Relaxed crystal structures

WO2F2 (R3m), relaxed in r2SCAN+rVV10:
{"group": "R3m", "cell": {"a": 14.539, "c": 3.933}, "sites": [["W", "9b", 0.0837, -0.0837, 0.06], ["O", "9b", -0.0593, 0.0593, -0.0025], ["O", "9b", 0.0843, -0.0843, 0.5008], ["F", "18c", 0.2237, -0.0451, -0.019]]}

BOF (Pnma), relaxed in r2SCAN+rVV10:
{"group": "Pnma", "cell": {"a": 4.334, "b": 5.102, "c": 5.609}, "sites": [["B", "4c", 0.2295, 0.25, 0.1437], ["O", "4c", 0.0424, 0.25, 0.3382], ["F", "4c", 0.1137, 0.25, 0.9239]]}

B3O4F (Pc), relaxed in r2SCAN+rVV10:
{"group": "Pc", "cell": {"a": 4.372, "b": 7.363, "c": 8.867, "beta": 139.48}, "sites": [["B", "2a", 0, 0.0369, 0.092], ["B", "2a", 0.0174, 0.1391, 0.3537], ["B", "2a", 0.0492, 0.3503, 0.165], ["F", "2a", 0.0817, 0.5196, 0.1314], ["O", "2a", 0.0026, -0.0014, 0.2454], ["O", "2a", 0.0179, 0.2128, 0.0486], ["O", "2a", 0.0473, 0.3146, 0.3155], ["O", "2a", -0.0125, 0.1086, 0.4935]]}

B3O4F (Pc), relaxed in r2SCAN+rVV10:
{"group": "Pc", "cell": {"a": 3.378, "b": 13.009, "c": 4.343, "beta": 119.39}, "sites": [["B", "2a", 0, 0.0491, 0.185], ["B", "2a", -0.0042, 0.2415, 0.1848], ["B", "2a", 0.006, 0.3384, 0.6895], ["O", "2a", -0.0078, 0.0354, 0.4943], ["O", "2a", 0.0098, 0.1454, 0.066], ["O", "2a", -0.0206, 0.2543, 0.4913], ["O", "2a", -0.0105, 0.3264, -0.0041], ["F", "2a", 0.0454, 0.4319, 0.5943]]}

BOF (Pc), no spin, relaxed in r2SCAN+rVV10:
{"group": "Pc", "cell": {"a": 3.336, "b": 5.46, "c": 4.333, "beta": 118.14}, "sites": [["B", "2a", 0, 0.1138, 0.187], ["O", "2a", -0.0253, 0.0878, 0.4914], ["F", "2a", 0.0439, 0.3358, 0.0904]]}

B3O4F (Cmc21), relaxed in r2SCAN+rVV10:
{"group": "Cmc2_1", "cell": {"a": 5.437, "b": 7.813, "c": 8.805}, "sites": [["B", "4a", 0, 0.0334, 0.092], ["B", "4a", 0, 0.132, 0.3482], ["B", "4a", 0, 0.3278, 0.1449], ["F", "4a", 0, 0.4893, 0.0966], ["O", "4a", 0, 0.0001, 0.2456], ["O", "4a", 0, 0.1991, 0.0399], ["O", "4a", 0, 0.2985, 0.2971], ["O", "4a", 0, 0.1067, 0.5007]]}

B3O4F (Cmc21), no spin, relaxed in r2SCAN+rVV10:
{"group": "Cmc2_1", "cell": {"a": 5.437, "b": 7.812, "c": 8.805}, "sites": [["B", "4a", 0, 0.0334, 0], ["B", "4a", 0, 0.132, 0.2562], ["B", "4a", 0, 0.3278, 0.0529], ["O", "4a", 0, 0.0001, 0.1536], ["O", "4a", 0, 0.1067, 0.4087], ["O", "4a", 0, 0.1992, 0.9479], ["O", "4a", 0, 0.2985, 0.2051], ["F", "4a", 0, 0.4894, 0.0046]]}

B4O5F2 (P1), relaxed in r2SCAN+rVV10:
{"group": "P1", "cell": {"a": 7.084, "b": 6.587, "c": 4.331, "alpha": 77.66, "beta": 140.4, "gamma": 95.95}, "sites": [["B", "1a", 0.142, 0.15, 0], ["B", "1a", 0.198, 0.5156, -0.0495], ["B", "1a", 0.4538, 0.2913, -0.0165], ["B", "1a", -0.0141, 0.7927, -0.0476], ["F", "1a", 0.6481, 0.2611, 0.0074], ["F", "1a", -0.1923, 0.681, -0.0745], ["O", "1a", 0.0011, -0.0066, -0.0015], ["O", "1a", 0.0835, 0.3458, -0.0072], ["O", "1a", 0.3359, 0.1219, 0.0098], ["O", "1a", 0.3831, 0.4886, -0.0606], ["O", "1a", 0.1417, 0.7117, -0.072]]}

B7O9F3 (P1), relaxed in r2SCAN+rVV10:
{"group": "P1", "cell": {"a": 7.328, "b": 11.009, "c": 4.378, "alpha": 97.27, "beta": 141.21, "gamma": 80.73}, "sites": [["B", "1a", 0.132, 0.077, 0], ["B", "1a", 0.2248, 0.2863, 0.1173], ["B", "1a", 0.4498, 0.1298, 0.0444], ["B", "1a", 0.0131, 0.4923, 0.1296], ["B", "1a", -0.1506, 0.7067, 0.0253], ["B", "1a", -0.3269, 0.5627, 0.0862], ["B", "1a", 0.0144, 0.873, -0.0212], ["F", "1a", 0.6219, 0.0969, 0.0215], ["F", "1a", -0.4964, 0.5382, 0.0917], ["F", "1a", 0.1876, 0.8018, -0.0031], ["O", "1a", -0.0077, -0.0026, -0.037], ["O", "1a", 0.0851, 0.1993, 0.0609], ["O", "1a", 0.3132, 0.0414, -0.015], ["O", "1a", 0.4141, 0.2504, 0.1179], ["O", "1a", 0.1866, 0.4074, 0.1715], ["O", "1a", 0.015, 0.6117, 0.0686], ["O", "1a", -0.159, 0.4669, 0.141], ["O", "1a", -0.3271, 0.6817, 0.0293], ["O", "1a", -0.1462, 0.8253, -0.0224]]}

B7O9F3 (P1), no spin, relaxed in r2SCAN+rVV10:
{"group": "P1", "cell": {"a": 7.174, "b": 11.262, "c": 4.365, "alpha": 83.16, "beta": 140.26, "gamma": 88.39}, "sites": [["B", "1a", 0.13, 0.078, 0], ["B", "1a", 0.1991, 0.2844, 0.0008], ["B", "1a", 0.4402, 0.1385, -0.0009], ["B", "1a", 0.2463, 0.4981, 0.0037], ["B", "1a", 0.2294, 0.7128, -0.0668], ["B", "1a", 0.525, 0.5914, -0.0237], ["B", "1a", -0.0126, 0.8775, -0.0588], ["F", "1a", 0.628, 0.1106, 0.0115], ["F", "1a", 0.7162, 0.5801, -0.0108], ["F", "1a", -0.1815, 0.8187, -0.0861], ["O", "1a", -0.0072, -0.005, -0.0085], ["O", "1a", 0.0735, 0.1954, 0.0072], ["O", "1a", 0.3187, 0.0489, 0.0031], ["O", "1a", 0.3807, 0.2552, -0.0106], ["O", "1a", 0.1422, 0.3997, 0.0091], ["O", "1a", 0.1469, 0.6099, -0.0195], ["O", "1a", 0.4457, 0.4891, 0.0212], ["O", "1a", 0.4146, 0.704, -0.082], ["O", "1a", 0.1427, 0.8249, -0.0903]]}

B2O3 (P3121), no spin, relaxed in r2SCAN+rVV10:
{"group": "P3_121", "cell": {"a": 4.324, "c": 8.222}, "sites": [["B", "6c", 0.3949, 0.2354, 0.2252], ["O", "6c", 0.6018, 0.1541, 0.1281], ["O", "3a", 0.1512, 0, "1/3"]]}

BOF (Pca21), no spin, relaxed in r2SCAN+rVV10:
{"group": "Pca2_1", "cell": {"a": 4.596, "b": 5.724, "c": 4.126}, "sites": [["B", "4a", -0.0915, -0.1143, 0.4335], ["O", "4a", 0.119, 0.0585, 0.5828], ["F", "4a", -0.0104, -0.3333, 0.4935]]}
